Relaxed surfaces of SbP8 (C2/m)

Miller indices refer to the conventional cell with roughly a = 12.8 Å, b = 6.6 Å, c = 39.7 Å, beta = 112.4°. A slab's termination, or an adsorbate's site, needn't be the most stable one. Unless it was free, the lattice is the bulk crystal's, which may come from another functional.

A (201) slab (128 P and 16 Sb atoms), relaxed in r2SCAN+rVV10:
144
Lattice="6.55 0 0 -3.275 42.5586 0 0 0 25.3141" pbc="T T F"
Sb 1.653 37.633 7.482
Sb -1.91 41.79 8.053
Sb 1.84 41.754 8.165
P 3.265 2.638 8.608
P -0.016 2.647 8.668
P 1.627 4.115 8.707
P 4.896 4.123 8.727
P 0.005 25.268 8.84
P 3.28 25.266 8.84
P -1.633 26.738 8.842
P 1.644 26.738 8.843
P 0.012 29.797 8.817
P 3.284 29.815 8.826
P 3.323 34.335 8.775
P -0.013 7.158 8.878
P 3.265 7.167 8.884
P 1.623 8.629 8.912
P 4.904 8.632 8.91
P -0.007 11.666 8.94
P 3.268 11.665 8.939
P 1.631 13.135 8.935
P 4.905 13.135 8.935
P -0.003 16.191 8.914
P 3.272 16.191 8.914
P 1.635 17.661 8.903
P 4.91 17.662 8.903
P 0.001 20.726 8.873
P 3.276 20.727 8.873
P -1.636 22.198 8.865
P 1.638 22.197 8.865
P -1.618 31.278 8.85
P 1.64 31.28 8.85
P -0.02 34.381 8.861
P -1.652 35.872 8.926
P 1.685 35.782 9.147
Sb 1.489 39.2 9.792
Sb -1.504 39.359 10.125
P 1.585 0.27 10.386
P 4.938 0.259 10.508
P 3.26 1.686 10.645
P -0.011 1.753 10.742
P 1.634 4.811 10.854
P 4.886 4.81 10.871
P 0.003 24.478 10.949
P 3.278 24.477 10.949
P -1.632 27.531 10.946
P 1.646 27.53 10.948
P 0.007 29.008 10.924
P 3.282 29.011 10.929
P 0.008 33.543 10.941
P 3.289 33.519 10.877
P -0.013 6.279 10.955
P 3.259 6.302 10.965
P 1.626 9.381 11.033
P 4.905 9.382 11.032
P -0.009 10.864 11.046
P 3.266 10.86 11.044
P 1.633 13.93 11.04
P 4.907 13.929 11.04
P -0.005 15.408 11.026
P 3.27 15.409 11.027
P 1.636 18.466 11.004
P 4.912 18.466 11.004
P -0.001 19.944 10.986
P 3.274 19.944 10.986
P -1.634 22.999 10.967
P 1.64 22.999 10.967
P -1.623 32.047 10.961
P 1.645 32.052 10.963
Sb -1.797 36.741 11.38
Sb 1.907 36.742 11.543
Sb -1.593 41.007 12.51
Sb 1.682 40.885 12.804
Sb 1.907 2.591 13.771
Sb 4.753 2.592 13.934
P 1.64 16.334 14.347
P 4.916 16.334 14.347
P -0.001 19.389 14.328
P 3.274 19.389 14.328
P 1.636 20.867 14.31
P 4.912 20.867 14.31
P -0.005 23.925 14.288
P 3.27 23.924 14.287
P -1.643 25.404 14.274
P 1.633 25.404 14.274
P -0.009 28.469 14.268
P 3.266 28.473 14.27
P -1.645 29.952 14.282
P 1.626 29.952 14.281
P 3.259 33.031 14.349
P 0.008 5.79 14.373
P 3.289 5.814 14.437
P 1.645 7.281 14.352
P 4.927 7.286 14.353
P 0.007 10.326 14.39
P 3.282 10.322 14.385
P 1.646 11.803 14.366
P 4.918 11.803 14.368
P 0.003 14.855 14.365
P 3.278 14.856 14.365
P -0.013 33.054 14.359
P -1.664 34.523 14.443
P 1.634 34.522 14.46
P -0.011 37.58 14.573
P 3.26 37.647 14.669
P -1.612 39.075 14.806
P 1.585 39.064 14.928
Sb 1.771 42.533 15.189
Sb 1.489 0.133 15.522
P 1.685 3.551 16.167
P 4.898 3.461 16.388
P 1.638 17.136 16.449
P 4.914 17.136 16.449
P 0.001 18.607 16.441
P 3.276 18.607 16.441
P -1.64 21.672 16.411
P 1.635 21.672 16.411
P -0.003 23.142 16.4
P 3.272 23.142 16.4
P -1.645 26.199 16.379
P 1.631 26.198 16.379
P -0.007 27.667 16.374
P 3.268 27.669 16.375
P -1.646 30.701 16.404
P 1.623 30.705 16.402
P -0.013 32.175 16.436
P 3.265 32.167 16.43
P -0.02 4.953 16.453
P 3.323 4.998 16.539
P 1.64 8.053 16.464
P 4.932 8.056 16.464
P 0.012 9.536 16.497
P 3.284 9.518 16.488
P 1.644 12.595 16.472
P 4.917 12.595 16.472
P 0.005 14.065 16.474
P 3.28 14.067 16.474
P -1.654 35.21 16.587
P 1.627 35.218 16.607
P -0.016 36.686 16.646
P 3.265 36.695 16.706
Sb -1.435 40.138 17.149
Sb 1.365 40.101 17.261
Sb 1.653 1.701 17.832
